Relaxed crystal structures

Zr6FeBi2 (P-62m), relaxed in PBEsol:
{"group": "P-62m", "cell": {"a": 7.86, "c": 3.597}, "sites": [["Zr", "3f", 0.3908, 0, 0], ["Zr", "3g", 0.7639, 0, 0.5], ["Fe", "1a", 0, 0, 0], ["Bi", "2d", "1/3", "2/3", 0.5]]}

Zr3Ti3RuBi2 (P-62m), relaxed in r2SCAN:
{"group": "P-62m", "cell": {"a": 7.627, "c": 3.707}, "sites": [["Zr", "3f", 0.3881, 0, 0], ["Ti", "3g", 0.767, 0, 0.5], ["Ru", "1a", 0, 0, 0], ["Bi", "2d", "1/3", "2/3", 0.5]]}

Zr6MoTe2 (P-62m), relaxed in r2SCAN:
{"group": "P-62m", "cell": {"a": 7.898, "c": 3.665}, "sites": [["Zr", "3f", 0.4055, 0, 0], ["Zr", "3g", 0.7497, 0, 0.5], ["Mo", "1a", 0, 0, 0], ["Te", "2d", "1/3", "2/3", 0.5]]}

Zr6ReTe2 (P-62m), relaxed in r2SCAN:
{"group": "P-62m", "cell": {"a": 7.91, "c": 3.634}, "sites": [["Zr", "3f", 0.4024, 0, 0], ["Zr", "3g", 0.7484, 0, 0.5], ["Re", "1a", 0, 0, 0], ["Te", "2d", "1/3", "2/3", 0.5]]}

Zr6ReBi2 (P-62m), relaxed in r2SCAN:
{"group": "P-62m", "cell": {"a": 7.987, "c": 3.715}, "sites": [["Zr", "3f", 0.3925, 0, 0], ["Zr", "3g", 0.7556, 0, 0.5], ["Re", "1a", 0, 0, 0], ["Bi", "2d", "1/3", "2/3", 0.5]]}

Zr6ReBi2 (P-62m), relaxed in PBEsol:
{"group": "P-62m", "cell": {"a": 7.924, "c": 3.655}, "sites": [["Zr", "3f", 0.3914, 0, 0], ["Zr", "3g", 0.7537, 0, 0.5], ["Re", "1a", 0, 0, 0], ["Bi", "2d", "1/3", "2/3", 0.5]]}

Hf3Zr3ReBi2 (P-62m), relaxed in r2SCAN:
{"group": "P-62m", "cell": {"a": 7.931, "c": 3.713}, "sites": [["Zr", "3f", 0.3917, 0, 0], ["Hf", "3g", 0.7577, 0, 0.5], ["Re", "1a", 0, 0, 0], ["Bi", "2d", "1/3", "2/3", 0.5]]}

Hf3Zr3TcBi2 (P-62m), relaxed in r2SCAN:
{"group": "P-62m", "cell": {"a": 7.919, "c": 3.703}, "sites": [["Zr", "3f", 0.3948, 0, 0], ["Hf", "3g", 0.7598, 0, 0.5], ["Tc", "1a", 0, 0, 0], ["Bi", "2d", "1/3", "2/3", 0.5]]}

Zr6MoBi2 (P-62m), relaxed in PBEsol:
{"group": "P-62m", "cell": {"a": 7.914, "c": 3.667}, "sites": [["Zr", "3f", 0.3954, 0, 0], ["Zr", "3g", 0.7545, 0, 0.5], ["Mo", "1a", 0, 0, 0], ["Bi", "2d", "1/3", "2/3", 0.5]]}

Hf3Zr3OsBi2 (P-62m), relaxed in r2SCAN:
{"group": "P-62m", "cell": {"a": 7.939, "c": 3.683}, "sites": [["Zr", "3f", 0.3937, 0, 0], ["Hf", "3g", 0.758, 0, 0.5], ["Os", "1a", 0, 0, 0], ["Bi", "2d", "1/3", "2/3", 0.5]]}

Hf3Zr3ReBi2 (Ama2), relaxed in r2SCAN:
{"group": "Ama2", "cell": {"a": 7.599, "b": 13.788, "c": 7.77}, "sites": [["Hf", "4a", 0, 0, 0], ["Hf", "8c", 0.0224, 0.123, 0.3473], ["Zr", "4b", 0.25, 0.201, 0.0337], ["Zr", "4b", 0.25, 0.3071, 0.5398], ["Zr", "4b", 0.25, 0.497, 0.1282], ["Re", "4b", 0.25, 0.4874, 0.7647], ["Bi", "8c", 0.0016, 0.1652, 0.7334]]}

Hf3Zr3ReBi2 (Amm2), relaxed in r2SCAN:
{"group": "Amm2", "cell": {"a": 3.742, "b": 14.024, "c": 7.751}, "sites": [["Zr", "2a", 0, 0, 0], ["Hf", "4d", 0, 0.124, 0.356], ["Zr", "4e", 0.5, 0.1957, 0.0451], ["Hf", "2b", 0.5, 0, 0.6307], ["Re", "2b", 0.5, 0, 0.2753], ["Bi", "4d", 0, 0.1662, 0.7396]]}
